Relaxed surfaces of CaFe4As3 (Pnma)

Miller indices refer to the conventional cell with roughly a = 11.9 Å, b = 3.7 Å, c = 11.6 Å. A slab's termination, or an adsorbate's site, needn't be the most stable one. Unless it was free, the lattice is the bulk crystal's, which may come from another functional.

A (101) slab with As12Fe14 beyond the crystal's formula (48 As, 12 Ca and 62 Fe atoms, net moment 7 μB), relaxed in r2SCAN:
122
Lattice="7.7501 0 0 0 16.5541 0 0 0 31.7744" pbc="T T F"
As 2.928 5.954 7.676
As 6.761 5.954 7.677
Fe 0.97 4.804 7.848
As 0.97 2.688 8.918
As 4.844 2.91 8.974
Fe 2.9 4.283 9.394
Fe 6.789 4.283 9.394
Ca 4.844 7.269 9.484
As 2.898 16.277 9.504
As 6.791 16.277 9.503
Ca 0.969 7.325 9.611
As 2.906 12.601 9.779
As 6.782 12.602 9.777
Fe 0.969 10.949 10.094
Fe 4.845 10.952 10.089
Fe 2.92 1.971 10.435
Fe 6.769 1.971 10.434
As 2.917 9.417 10.471
As 6.772 9.416 10.473
Fe 0.97 16.35 10.94
Fe 4.845 16.343 10.91
Fe 0.969 4.117 10.994
Fe 4.844 4.098 11.112
Fe 2.905 14.574 11.273
Fe 6.784 14.575 11.272
As 2.931 5.739 11.368
As 6.758 5.739 11.368
Fe 0.969 12.938 11.445
Fe 4.844 12.938 11.441
Fe 2.906 11.396 12.049
Fe 6.782 11.399 12.049
As 0.969 1.874 12.173
As 4.844 1.856 12.176
Fe 0.969 9.675 12.197
Fe 4.845 9.673 12.199
Fe 2.897 3.491 12.53
Fe 6.791 3.491 12.53
Fe 2.914 7.877 12.47
Fe 6.774 7.876 12.472
As 0.969 14.918 12.876
As 4.844 14.924 12.864
Fe 0.968 5.601 13.09
Fe 4.845 5.601 13.109
Fe 2.91 13.414 13.545
Fe 6.778 13.421 13.546
As 0.966 11.653 13.68
As 4.847 11.653 13.678
Ca 2.905 0.3 13.985
Ca 6.784 0.302 13.986
As 0.97 7.891 13.95
As 4.843 7.894 13.969
Fe 0.97 3.298 14.2
Fe 4.844 3.296 14.198
As 2.903 4.922 14.551
As 6.785 4.92 14.552
Ca 2.906 9.791 15.227
Ca 6.782 9.785 15.231
Fe 0.96 12.805 15.795
Fe 4.852 12.807 15.792
As 2.905 14.268 15.839
As 6.782 14.283 15.84
As 0.97 1.501 15.936
As 4.843 1.486 15.934
Fe 2.915 2.964 15.979
Fe 6.773 2.962 15.983
Ca 0.97 5.978 16.548
Ca 4.843 5.984 16.544
As 0.972 10.847 17.224
As 4.84 10.849 17.222
Fe 2.906 12.471 17.574
Fe 6.781 12.473 17.577
As 2.905 7.878 17.824
As 6.782 7.875 17.806
Ca 0.97 15.469 17.789
Ca 4.842 15.467 17.789
As 2.909 4.116 18.094
As 6.778 4.116 18.096
Fe 4.847 2.348 18.228
Fe 0.965 2.355 18.23
Fe 2.907 10.168 18.685
Fe 6.78 10.168 18.665
As 6.781 0.845 18.91
As 2.906 0.851 18.898
Fe 0.978 12.278 19.244
Fe 4.834 12.278 19.245
Fe 0.961 7.892 19.305
Fe 4.851 7.893 19.303
Fe 2.906 6.094 19.578
Fe 6.78 6.096 19.576
As 2.906 13.895 19.602
As 6.781 13.913 19.599
Fe 0.969 4.373 19.725
Fe 4.843 4.37 19.726
Fe 2.906 2.831 20.33
Fe 6.781 2.831 20.333
As 0.944 10.03 20.406
As 4.867 10.03 20.407
Fe 0.97 1.195 20.501
Fe 4.841 1.194 20.502
Fe 6.781 11.671 20.662
Fe 2.906 11.652 20.78
Fe 2.906 15.973 20.835
Fe 6.781 15.98 20.864
As 0.958 6.352 21.304
As 4.853 6.353 21.302
Fe 0.955 13.798 21.34
Fe 4.856 13.798 21.34
Fe 2.907 4.82 21.68
Fe 6.78 4.817 21.686
As 0.969 3.168 21.996
As 4.843 3.167 21.997
Ca 2.906 8.444 22.164
Ca 6.781 8.5 22.29
As 0.977 16.046 22.27
As 4.834 16.046 22.271
Fe 0.975 11.486 22.38
Fe 4.836 11.486 22.381
As 6.781 12.859 22.801
As 2.905 13.081 22.856
Fe 2.906 10.965 23.926
As 0.947 9.815 24.098
As 4.864 9.815 24.098

A (101) slab with As6Ca2 beyond the crystal's formula (48 As, 16 Ca and 56 Fe atoms, net moment 2.4 μB), relaxed in r2SCAN:
120
Lattice="7.7501 0 0 0 16.5541 0 0 0 31.6733" pbc="T T F"
As 2.163 5.767 7.481
As 7.522 5.768 7.481
Ca 0.969 14.447 8.548
Ca 4.844 14.45 8.551
As 4.844 3.243 8.811
As 0.968 2.962 8.89
Fe 2.805 4.429 9.366
Fe 6.882 4.429 9.366
As 2.903 16.464 9.405
As 6.784 16.463 9.405
Ca 4.844 7.23 9.527
As 2.906 12.639 9.703
As 6.782 12.639 9.705
Ca 0.969 7.372 9.76
Fe 2.932 2.166 10.359
Fe 6.755 2.166 10.358
As 2.96 9.343 10.552
As 6.728 9.343 10.551
Fe 0.969 16.458 10.912
Fe 4.844 16.477 10.904
Fe 0.969 4.152 11.086
Fe 4.844 4.217 11.051
Fe 2.905 14.657 11.22
Fe 6.782 14.656 11.22
Fe 0.969 12.984 11.29
Fe 4.843 12.984 11.29
As 2.908 5.795 11.389
As 6.779 5.796 11.39
Fe 2.906 11.393 11.811
Fe 6.781 11.392 11.811
Fe 0.968 9.581 12.131
Fe 4.844 9.583 12.138
As 0.968 1.912 12.179
As 4.844 1.937 12.153
Fe 2.91 3.525 12.501
Fe 6.777 3.526 12.5
Fe 2.902 7.876 12.563
Fe 6.786 7.878 12.562
As 0.968 14.958 12.835
As 4.844 14.965 12.826
Fe 0.967 5.61 13.149
Fe 4.845 5.595 13.138
As 0.971 11.654 13.438
As 4.842 11.656 13.444
Fe 2.908 13.422 13.405
Fe 6.779 13.418 13.406
Ca 2.908 0.329 13.985
Ca 6.779 0.326 13.987
As 0.968 7.893 14.028
As 4.844 7.882 14.017
Fe 0.968 3.301 14.21
Fe 4.844 3.301 14.218
As 2.907 4.882 14.583
As 6.78 4.88 14.586
Ca 2.91 9.862 15.107
Ca 6.778 9.869 15.103
Fe 0.973 12.79 15.576
Fe 4.839 12.791 15.581
As 6.781 14.245 15.721
As 2.906 14.254 15.717
As 0.969 1.524 15.953
As 4.844 1.515 15.956
Fe 2.911 2.978 16.092
Fe 6.777 2.979 16.097
Ca 0.972 5.9 16.571
Ca 4.84 5.907 16.566
As 0.97 10.889 17.087
As 4.843 10.887 17.09
Fe 2.906 12.468 17.455
Fe 6.782 12.468 17.463
As 6.782 7.875 17.645
As 2.906 7.887 17.656
Ca 0.971 15.443 17.686
Ca 4.842 15.44 17.688
As 2.908 4.112 18.23
As 6.78 4.115 18.235
Fe 4.842 2.347 18.268
Fe 0.971 2.351 18.268
Fe 2.905 10.174 18.536
Fe 6.783 10.159 18.525
As 2.906 0.804 18.847
As 6.782 0.811 18.838
Fe 0.964 7.891 19.111
Fe 4.848 7.893 19.11
Fe 0.973 12.243 19.173
Fe 4.84 12.244 19.172
Fe 2.906 6.186 19.535
Fe 6.782 6.188 19.543
As 2.906 13.832 19.521
As 6.782 13.857 19.494
Fe 0.969 4.377 19.862
Fe 4.844 4.376 19.863
As 0.971 9.973 20.284
As 4.842 9.974 20.284
Fe 2.907 2.785 20.384
Fe 6.781 2.785 20.384
Fe 0.968 1.113 20.453
Fe 4.845 1.112 20.454
Fe 2.907 11.552 20.623
Fe 6.781 11.617 20.588
Fe 2.906 15.846 20.769
Fe 6.782 15.865 20.761
As 1.023 6.426 21.123
As 4.791 6.426 21.121
Fe 0.995 13.603 21.315
Fe 4.818 13.603 21.315
Ca 6.781 8.397 21.913
As 0.969 3.13 21.969
As 4.844 3.13 21.97
Ca 2.907 8.539 22.147
Fe 0.868 11.34 22.307
Fe 4.945 11.34 22.308
As 0.966 15.86 22.269
As 4.847 15.859 22.269
As 6.782 12.807 22.784
As 2.906 12.525 22.862
Ca 2.906 1.319 23.122
Ca 6.781 1.322 23.125
As 0.228 10.001 24.192
As 5.587 10.002 24.193

A (101) slab with S added as an adsorbate (24 As, 8 Ca, 32 Fe and 1 S atoms, net moment 0.6 μB), relaxed in r2SCAN with the first 42 atoms held:
65
Lattice="7.7501 0 0 0 16.5541 0 0 0 23.4997" pbc="T T F"
As 2.906 6.074 6.316
As 6.781 6.074 6.316
Fe 0.969 4.804 6.609
Fe 4.844 4.804 6.609
Ca 0.969 14.393 7.417
Ca 4.844 14.393 7.417
As 0.969 2.71 7.683
As 4.844 2.71 7.683
Fe 2.906 4.359 8.136
Fe 6.781 4.359 8.136
Ca 0.969 7.288 8.339
Ca 4.844 7.288 8.339
As 2.906 16.329 8.308
As 6.781 16.329 8.308
As 2.906 12.553 8.487
As 6.781 12.553 8.487
Fe 0.969 10.942 8.785
Fe 4.844 10.942 8.785
As 2.906 9.41 9.148
As 6.781 9.41 9.148
Fe 2.906 2.04 9.169
Fe 6.781 2.04 9.169
Fe 0.969 4.157 9.754
Fe 4.844 4.157 9.754
Fe 0.969 16.306 9.848
Fe 4.844 16.306 9.848
As 2.906 5.781 10.131
As 6.781 5.781 10.131
Fe 2.906 14.55 10.106
Fe 6.781 14.55 10.106
Fe 0.969 12.885 10.24
Fe 4.844 12.885 10.24
Fe 2.906 11.357 10.76
Fe 6.781 11.357 10.76
As 0.969 1.907 10.868
As 4.844 1.907 10.868
Fe 0.969 9.693 10.893
Fe 4.844 9.693 10.893
Fe 2.906 3.531 11.246
Fe 6.781 3.531 11.246
Fe 2.906 7.937 11.151
Fe 6.781 7.937 11.151
Fe 0.969 5.547 11.849
Fe 4.844 5.653 11.854
As 0.969 14.828 11.857
As 4.844 14.834 11.855
Fe 2.913 13.309 12.209
Fe 6.775 13.309 12.209
As 0.969 11.697 12.474
As 4.844 11.681 12.498
As 0.969 7.818 12.559
Ca 2.905 0.386 12.657
Ca 6.783 0.386 12.657
As 4.844 7.925 12.698
Fe 0.969 3.292 12.882
Fe 4.844 3.319 12.879
As 2.906 4.963 13.325
As 6.782 4.963 13.325
Ca 2.887 9.84 13.694
Ca 6.8 9.84 13.694
Fe 2.905 2.871 14.417
Fe 6.782 2.871 14.417
As 0.969 1.584 14.694
As 4.844 1.594 14.683
S 0.969 8.37 14.831

A (101) slab with C added as an adsorbate (24 As, 1 C, 8 Ca and 32 Fe atoms, net moment 1.4 μB), relaxed in r2SCAN with the first 42 atoms held:
65
Lattice="7.7501 0 0 0 16.5541 0 0 0 23.4997" pbc="T T F"
As 2.906 6.074 6.316
As 6.781 6.074 6.316
Fe 0.969 4.804 6.609
Fe 4.844 4.804 6.609
Ca 0.969 14.393 7.417
Ca 4.844 14.393 7.417
As 0.969 2.71 7.683
As 4.844 2.71 7.683
Fe 2.906 4.359 8.136
Fe 6.781 4.359 8.136
Ca 0.969 7.288 8.339
Ca 4.844 7.288 8.339
As 2.906 16.329 8.308
As 6.781 16.329 8.308
As 2.906 12.553 8.487
As 6.781 12.553 8.487
Fe 0.969 10.942 8.785
Fe 4.844 10.942 8.785
As 2.906 9.41 9.148
As 6.781 9.41 9.148
Fe 2.906 2.04 9.169
Fe 6.781 2.04 9.169
Fe 0.969 4.157 9.754
Fe 4.844 4.157 9.754
Fe 0.969 16.306 9.848
Fe 4.844 16.306 9.848
As 2.906 5.781 10.131
As 6.781 5.781 10.131
Fe 2.906 14.55 10.106
Fe 6.781 14.55 10.106
Fe 0.969 12.885 10.24
Fe 4.844 12.885 10.24
Fe 2.906 11.357 10.76
Fe 6.781 11.357 10.76
As 0.969 1.907 10.868
As 4.844 1.907 10.868
Fe 0.969 9.693 10.893
Fe 4.844 9.693 10.893
Fe 2.906 3.531 11.246
Fe 6.781 3.531 11.246
Fe 2.906 7.937 11.151
Fe 6.781 7.937 11.151
Fe 4.844 5.65 11.805
Fe 0.969 5.617 11.868
As 0.969 14.843 11.856
As 4.844 14.823 11.854
Fe 2.902 13.301 12.213
Fe 6.786 13.301 12.213
As 0.969 11.688 12.51
As 4.844 11.69 12.51
Ca 2.949 0.406 12.628
Ca 6.739 0.406 12.628
As 0.969 7.912 12.684
As 4.844 7.92 12.687
Fe 0.969 3.233 12.89
Fe 4.844 3.377 12.878
As 2.919 4.99 13.313
As 6.769 4.99 13.313
Ca 2.905 9.848 13.584
Ca 6.783 9.848 13.584
Fe 2.789 2.943 14.497
Fe 6.898 2.943 14.497
As 4.844 1.716 14.666
As 0.969 1.237 14.812
C 0.969 3.15 14.983

A (101) slab with O added as an adsorbate (24 As, 8 Ca, 32 Fe and 1 O atoms, net moment 0.6 μB), relaxed in r2SCAN with the first 42 atoms held:
65
Lattice="7.7501 0 0 0 16.5541 0 0 0 23.4997" pbc="T T F"
As 2.906 6.074 6.316
As 6.781 6.074 6.316
Fe 0.969 4.804 6.609
Fe 4.844 4.804 6.609
Ca 0.969 14.393 7.417
Ca 4.844 14.393 7.417
As 0.969 2.71 7.683
As 4.844 2.71 7.683
Fe 2.906 4.359 8.136
Fe 6.781 4.359 8.136
Ca 0.969 7.288 8.339
Ca 4.844 7.288 8.339
As 2.906 16.329 8.308
As 6.781 16.329 8.308
As 2.906 12.553 8.487
As 6.781 12.553 8.487
Fe 0.969 10.942 8.785
Fe 4.844 10.942 8.785
As 2.906 9.41 9.148
As 6.781 9.41 9.148
Fe 2.906 2.04 9.169
Fe 6.781 2.04 9.169
Fe 0.969 4.157 9.754
Fe 4.844 4.157 9.754
Fe 0.969 16.306 9.848
Fe 4.844 16.306 9.848
As 2.906 5.781 10.131
As 6.781 5.781 10.131
Fe 2.906 14.55 10.106
Fe 6.781 14.55 10.106
Fe 0.969 12.885 10.24
Fe 4.844 12.885 10.24
Fe 2.906 11.357 10.76
Fe 6.781 11.357 10.76
As 0.969 1.907 10.868
As 4.844 1.907 10.868
Fe 0.969 9.693 10.893
Fe 4.844 9.693 10.893
Fe 2.906 3.531 11.246
Fe 6.781 3.531 11.246
Fe 2.906 7.937 11.151
Fe 6.781 7.937 11.151
Fe 0.969 5.54 11.877
Fe 4.844 5.643 11.856
As 0.969 14.825 11.857
As 4.844 14.835 11.854
Fe 2.925 13.307 12.209
Fe 6.763 13.307 12.209
As 0.969 7.827 12.518
As 0.969 11.708 12.472
As 4.844 11.651 12.51
Ca 2.903 0.385 12.655
Ca 6.784 0.385 12.655
As 4.844 7.917 12.708
Fe 0.969 3.283 12.887
Fe 4.844 3.311 12.881
As 2.908 4.95 13.34
As 6.779 4.95 13.34
Ca 2.815 9.765 13.698
Ca 6.872 9.765 13.698
O 0.969 8.664 14.173
Fe 2.906 2.855 14.418
Fe 6.781 2.855 14.418
As 0.969 1.575 14.703
As 4.844 1.58 14.685

A (101) slab (12 As, 4 Ca and 16 Fe atoms, net moment 0.4 μB), relaxed in RPBE:
32
Lattice="3.828 0 0 0 16.7012 0 0 0 23.6877" pbc="T T F"
As 2.871 6.131 7.559
Fe 0.957 4.819 7.838
Ca 0.957 14.568 8.731
As 0.957 2.753 8.985
Fe 2.871 4.446 9.416
As 2.871 16.598 9.564
Ca 0.957 7.299 9.651
As 2.871 12.72 9.89
Fe 0.957 11.107 10.386
Fe 2.871 2.109 10.471
As 2.871 9.413 10.525
Fe 0.957 4.185 11.051
Fe 0.957 16.598 11.157
Fe 2.871 14.913 11.39
As 2.871 5.776 11.488
Fe 0.957 13.184 11.621
Fe 2.871 11.31 12.067
As 0.957 2.017 12.2
Fe 0.957 9.58 12.298
Fe 2.871 7.895 12.531
Fe 2.871 3.608 12.637
Fe 0.957 5.684 13.216
As 0.957 15.08 13.163
Fe 2.871 13.387 13.302
As 0.957 11.774 13.798
Ca 2.871 0.493 14.037
As 0.957 7.896 14.124
Fe 0.957 3.346 14.272
As 2.871 5.039 14.702
Ca 2.871 9.925 14.956
Fe 2.871 2.974 15.85
As 0.957 1.661 16.129

A (101) slab with C added as an adsorbate (24 As, 1 C, 8 Ca and 32 Fe atoms, net moment 1.3 μB), relaxed in RPBE with the first 42 atoms held:
65
Lattice="7.656 0 0 0 16.7012 0 0 0 23.6877" pbc="T T F"
As 2.871 6.131 6.309
As 6.699 6.131 6.309
Fe 0.957 4.819 6.588
Fe 4.785 4.819 6.588
Ca 0.957 14.568 7.481
Ca 4.785 14.568 7.481
As 0.957 2.753 7.735
As 4.785 2.753 7.735
Fe 2.871 4.446 8.166
Fe 6.699 4.446 8.166
As 2.871 16.598 8.314
As 6.699 16.598 8.314
Ca 0.957 7.299 8.401
Ca 4.785 7.299 8.401
As 2.871 12.72 8.64
As 6.699 12.72 8.64
Fe 0.957 11.107 9.136
Fe 4.785 11.107 9.136
Fe 2.871 2.109 9.221
Fe 6.699 2.109 9.221
As 2.871 9.413 9.275
As 6.699 9.413 9.275
Fe 0.957 4.185 9.801
Fe 4.785 4.185 9.801
Fe 0.957 16.598 9.907
Fe 4.785 16.598 9.907
Fe 2.871 14.913 10.14
Fe 6.699 14.913 10.14
As 2.871 5.776 10.238
As 6.699 5.776 10.238
Fe 0.957 13.184 10.371
Fe 4.785 13.184 10.371
Fe 2.871 11.31 10.817
Fe 6.699 11.31 10.817
As 0.957 2.017 10.95
As 4.785 2.017 10.95
Fe 0.957 9.58 11.048
Fe 4.785 9.58 11.048
Fe 2.871 7.895 11.281
Fe 6.699 7.895 11.281
Fe 2.871 3.608 11.387
Fe 6.699 3.608 11.387
Fe 4.785 5.702 11.931
As 0.957 15.09 11.917
As 4.785 15.077 11.913
Fe 0.957 5.659 11.993
Fe 2.869 13.39 12.045
Fe 6.701 13.39 12.045
As 0.957 11.776 12.54
As 4.785 11.777 12.543
Ca 2.9 0.503 12.765
Ca 6.67 0.503 12.765
As 0.957 7.893 12.866
As 4.785 7.901 12.871
Fe 0.957 3.27 13.04
Fe 4.785 3.385 13.044
As 2.89 5.037 13.439
As 6.681 5.037 13.439
Ca 2.869 9.923 13.705
Ca 6.701 9.923 13.705
Fe 2.748 2.989 14.632
Fe 6.822 2.989 14.632
As 4.785 1.762 14.867
As 0.957 1.284 15.056
C 0.957 3.258 15.116

A (101) slab (24 As, 8 Ca and 32 Fe atoms, net moment 0.5 μB), relaxed in RPBE with the first 42 atoms held:
64
Lattice="7.656 0 0 0 16.7012 0 0 0 23.6877" pbc="T T F"
As 2.871 6.131 6.309
As 6.699 6.131 6.309
Fe 0.957 4.819 6.588
Fe 4.785 4.819 6.588
Ca 0.957 14.568 7.481
Ca 4.785 14.568 7.481
As 0.957 2.753 7.735
As 4.785 2.753 7.735
Fe 2.871 4.446 8.166
Fe 6.699 4.446 8.166
As 2.871 16.598 8.314
As 6.699 16.598 8.314
Ca 0.957 7.299 8.401
Ca 4.785 7.299 8.401
As 2.871 12.72 8.64
As 6.699 12.72 8.64
Fe 0.957 11.107 9.136
Fe 4.785 11.107 9.136
Fe 2.871 2.109 9.221
Fe 6.699 2.109 9.221
As 2.871 9.413 9.275
As 6.699 9.413 9.275
Fe 0.957 4.185 9.801
Fe 4.785 4.185 9.801
Fe 0.957 16.598 9.907
Fe 4.785 16.598 9.907
Fe 2.871 14.913 10.14
Fe 6.699 14.913 10.14
As 2.871 5.776 10.238
As 6.699 5.776 10.238
Fe 0.957 13.184 10.371
Fe 4.785 13.184 10.371
Fe 2.871 11.31 10.817
Fe 6.699 11.31 10.817
As 0.957 2.017 10.95
As 4.785 2.017 10.95
Fe 0.957 9.58 11.048
Fe 4.785 9.58 11.048
Fe 2.871 7.895 11.281
Fe 6.699 7.895 11.281
Fe 2.871 3.608 11.387
Fe 6.699 3.608 11.387
As 0.957 15.081 11.912
As 4.785 15.08 11.913
Fe 0.957 5.677 11.97
Fe 4.785 5.676 11.97
Fe 2.871 13.386 12.045
Fe 6.699 13.386 12.045
As 0.957 11.775 12.544
As 4.785 11.776 12.544
Ca 2.871 0.49 12.793
Ca 6.699 0.49 12.793
As 0.957 7.892 12.871
As 4.785 7.892 12.872
Fe 0.957 3.338 13.024
Fe 4.785 3.337 13.024
As 2.868 5.035 13.454
As 6.702 5.035 13.454
Ca 2.871 9.923 13.702
Ca 6.699 9.923 13.702
Fe 2.87 2.969 14.606
Fe 6.7 2.969 14.606
As 0.957 1.657 14.887
As 4.785 1.656 14.886

A (101) slab with CH3 added as an adsorbate (24 As, 1 C, 8 Ca, 32 Fe and 3 H atoms, net moment 1.1 μB), relaxed in r2SCAN with the first 42 atoms held:
68
Lattice="7.7501 0 0 0 16.5541 0 0 0 23.4997" pbc="T T F"
As 2.906 6.074 6.316
As 6.781 6.074 6.316
Fe 0.969 4.804 6.609
Fe 4.844 4.804 6.609
Ca 0.969 14.393 7.417
Ca 4.844 14.393 7.417
As 0.969 2.71 7.683
As 4.844 2.71 7.683
Fe 2.906 4.359 8.136
Fe 6.781 4.359 8.136
Ca 0.969 7.288 8.339
Ca 4.844 7.288 8.339
As 2.906 16.329 8.308
As 6.781 16.329 8.308
As 2.906 12.553 8.487
As 6.781 12.553 8.487
Fe 0.969 10.942 8.785
Fe 4.844 10.942 8.785
As 2.906 9.41 9.148
As 6.781 9.41 9.148
Fe 2.906 2.04 9.169
Fe 6.781 2.04 9.169
Fe 0.969 4.157 9.754
Fe 4.844 4.157 9.754
Fe 0.969 16.306 9.848
Fe 4.844 16.306 9.848
As 2.906 5.781 10.131
As 6.781 5.781 10.131
Fe 2.906 14.55 10.106
Fe 6.781 14.55 10.106
Fe 0.969 12.885 10.24
Fe 4.844 12.885 10.24
Fe 2.906 11.357 10.76
Fe 6.781 11.357 10.76
As 0.969 1.907 10.868
As 4.844 1.907 10.868
Fe 0.969 9.693 10.893
Fe 4.844 9.693 10.893
Fe 2.906 3.531 11.246
Fe 6.781 3.531 11.246
Fe 2.906 7.937 11.151
Fe 6.781 7.937 11.151
Fe 0.969 5.625 11.811
Fe 4.844 5.686 11.838
As 0.969 14.824 11.854
As 4.844 14.834 11.858
Fe 2.931 13.302 12.21
Fe 6.757 13.303 12.21
As 0.968 11.723 12.435
As 4.845 11.629 12.521
As 0.969 7.873 12.608
Ca 2.906 0.39 12.662
Ca 6.782 0.39 12.662
As 4.844 7.964 12.708
Fe 0.969 3.326 12.865
Fe 4.844 3.338 12.864
As 2.908 4.99 13.313
As 6.78 4.99 13.313
Ca 2.718 9.85 13.828
Ca 6.974 9.85 13.84
Fe 2.906 2.895 14.396
Fe 6.782 2.895 14.396
As 0.969 1.613 14.677
As 4.844 1.62 14.678
C 1.04 10.009 15.664
H 1.625 10.905 15.94
H 1.583 9.144 16.085
H 0.173 10.088 16.34

A (101) slab with CO2H added as an adsorbate (24 As, 1 C, 8 Ca, 32 Fe, 1 H and 2 O atoms, net moment 1.1 μB), relaxed in r2SCAN with the first 42 atoms held:
68
Lattice="7.7501 0 0 0 16.5541 0 0 0 23.4997" pbc="T T F"
As 2.906 6.074 6.316
As 6.781 6.074 6.316
Fe 0.969 4.804 6.609
Fe 4.844 4.804 6.609
Ca 0.969 14.393 7.417
Ca 4.844 14.393 7.417
As 0.969 2.71 7.683
As 4.844 2.71 7.683
Fe 2.906 4.359 8.136
Fe 6.781 4.359 8.136
Ca 0.969 7.288 8.339
Ca 4.844 7.288 8.339
As 2.906 16.329 8.308
As 6.781 16.329 8.308
As 2.906 12.553 8.487
As 6.781 12.553 8.487
Fe 0.969 10.942 8.785
Fe 4.844 10.942 8.785
As 2.906 9.41 9.148
As 6.781 9.41 9.148
Fe 2.906 2.04 9.169
Fe 6.781 2.04 9.169
Fe 0.969 4.157 9.754
Fe 4.844 4.157 9.754
Fe 0.969 16.306 9.848
Fe 4.844 16.306 9.848
As 2.906 5.781 10.131
As 6.781 5.781 10.131
Fe 2.906 14.55 10.106
Fe 6.781 14.55 10.106
Fe 0.969 12.885 10.24
Fe 4.844 12.885 10.24
Fe 2.906 11.357 10.76
Fe 6.781 11.357 10.76
As 0.969 1.907 10.868
As 4.844 1.907 10.868
Fe 0.969 9.693 10.893
Fe 4.844 9.693 10.893
Fe 2.906 3.531 11.246
Fe 6.781 3.531 11.246
Fe 2.906 7.937 11.151
Fe 6.781 7.937 11.151
Fe 0.964 5.684 11.843
Fe 4.849 5.684 11.843
As 0.977 14.8 11.856
As 4.836 14.801 11.856
Fe 6.781 13.301 12.205
Fe 2.907 13.232 12.268
As 0.932 11.707 12.457
As 4.881 11.706 12.457
Ca 6.781 0.394 12.637
As 0.995 7.964 12.704
As 4.818 7.964 12.704
Fe 0.959 3.339 12.852
Fe 4.853 3.338 12.852
As 2.906 5.001 13.3
As 6.781 5.001 13.318
Ca 2.906 16.409 13.341
Ca 6.781 9.895 13.582
Ca 2.906 10.116 13.759
C 2.907 13.213 14.151
Fe 2.906 2.878 14.351
Fe 6.781 2.895 14.373
As 0.956 1.627 14.694
As 4.856 1.627 14.694
O 2.908 14.459 14.811
O 2.906 12.234 14.929
H 2.908 14.294 15.769

A (101) slab with CO2H added as an adsorbate (24 As, 1 C, 8 Ca, 32 Fe, 1 H and 2 O atoms, net moment 1.1 μB), relaxed in r2SCAN with the first 42 atoms held:
68
Lattice="7.7501 0 0 0 16.5541 0 0 0 23.4997" pbc="T T F"
As 2.906 6.074 6.316
As 6.781 6.074 6.316
Fe 0.969 4.804 6.609
Fe 4.844 4.804 6.609
Ca 0.969 14.393 7.417
Ca 4.844 14.393 7.417
As 0.969 2.71 7.683
As 4.844 2.71 7.683
Fe 2.906 4.359 8.136
Fe 6.781 4.359 8.136
Ca 0.969 7.288 8.339
Ca 4.844 7.288 8.339
As 2.906 16.329 8.308
As 6.781 16.329 8.308
As 2.906 12.553 8.487
As 6.781 12.553 8.487
Fe 0.969 10.942 8.785
Fe 4.844 10.942 8.785
As 2.906 9.41 9.148
As 6.781 9.41 9.148
Fe 2.906 2.04 9.169
Fe 6.781 2.04 9.169
Fe 0.969 4.157 9.754
Fe 4.844 4.157 9.754
Fe 0.969 16.306 9.848
Fe 4.844 16.306 9.848
As 2.906 5.781 10.131
As 6.781 5.781 10.131
Fe 2.906 14.55 10.106
Fe 6.781 14.55 10.106
Fe 0.969 12.885 10.24
Fe 4.844 12.885 10.24
Fe 2.906 11.357 10.76
Fe 6.781 11.357 10.76
As 0.969 1.907 10.868
As 4.844 1.907 10.868
Fe 0.969 9.693 10.893
Fe 4.844 9.693 10.893
Fe 2.906 3.531 11.246
Fe 6.781 3.531 11.246
Fe 2.906 7.937 11.151
Fe 6.781 7.937 11.151
Fe 0.969 5.655 11.822
Fe 4.844 5.668 11.83
As 0.969 14.826 11.856
As 4.844 14.83 11.856
Fe 2.913 13.302 12.21
Fe 6.775 13.302 12.21
As 0.969 11.686 12.466
As 4.844 11.663 12.495
Ca 2.906 0.389 12.664
Ca 6.782 0.389 12.664
As 0.969 7.914 12.651
As 4.844 7.934 12.679
Fe 0.969 3.335 12.863
Fe 4.844 3.337 12.863
As 2.906 4.994 13.309
As 6.782 4.994 13.309
Ca 2.868 9.856 13.811
Ca 6.82 9.856 13.811
Fe 2.906 2.9 14.395
Fe 6.781 2.9 14.396
As 0.969 1.619 14.675
As 4.844 1.621 14.675
O 2.089 10.054 15.88
O 7.605 10.053 15.878
C 0.971 10.103 16.45
H 0.97 10.2 17.547

A (101) slab with CO2H added as an adsorbate (24 As, 1 C, 8 Ca, 32 Fe, 1 H and 2 O atoms, net moment 1.1 μB), relaxed in r2SCAN with the first 42 atoms held:
68
Lattice="7.7501 0 0 0 16.5541 0 0 0 23.4997" pbc="T T F"
As 2.906 6.074 6.316
As 6.781 6.074 6.316
Fe 0.969 4.804 6.609
Fe 4.844 4.804 6.609
Ca 0.969 14.393 7.417
Ca 4.844 14.393 7.417
As 0.969 2.71 7.683
As 4.844 2.71 7.683
Fe 2.906 4.359 8.136
Fe 6.781 4.359 8.136
Ca 0.969 7.288 8.339
Ca 4.844 7.288 8.339
As 2.906 16.329 8.308
As 6.781 16.329 8.308
As 2.906 12.553 8.487
As 6.781 12.553 8.487
Fe 0.969 10.942 8.785
Fe 4.844 10.942 8.785
As 2.906 9.41 9.148
As 6.781 9.41 9.148
Fe 2.906 2.04 9.169
Fe 6.781 2.04 9.169
Fe 0.969 4.157 9.754
Fe 4.844 4.157 9.754
Fe 0.969 16.306 9.848
Fe 4.844 16.306 9.848
As 2.906 5.781 10.131
As 6.781 5.781 10.131
Fe 2.906 14.55 10.106
Fe 6.781 14.55 10.106
Fe 0.969 12.885 10.24
Fe 4.844 12.885 10.24
Fe 2.906 11.357 10.76
Fe 6.781 11.357 10.76
As 0.969 1.907 10.868
As 4.844 1.907 10.868
Fe 0.969 9.693 10.893
Fe 4.844 9.693 10.893
Fe 2.906 3.531 11.246
Fe 6.781 3.531 11.246
Fe 2.906 7.937 11.151
Fe 6.781 7.937 11.151
Fe 4.844 5.641 11.816
Fe 0.969 5.676 11.834
As 0.968 14.832 11.857
As 4.843 14.826 11.855
Fe 2.89 13.304 12.21
Fe 6.795 13.303 12.21
As 4.842 11.702 12.45
As 0.969 11.647 12.505
As 4.844 7.894 12.632
Ca 2.906 0.39 12.663
Ca 6.781 0.39 12.663
As 0.969 7.948 12.691
Fe 0.969 3.338 12.863
Fe 4.844 3.331 12.864
As 2.906 4.993 13.311
As 6.782 4.992 13.312
Ca 3.004 9.852 13.85
Ca 6.685 9.852 13.817
Fe 2.907 2.899 14.397
Fe 6.781 2.898 14.397
As 0.969 1.621 14.677
As 4.843 1.617 14.677
O 5.229 9.999 15.5
O 3.102 10.064 16.136
C 4.325 10.082 16.386
H 4.65 10.174 17.434
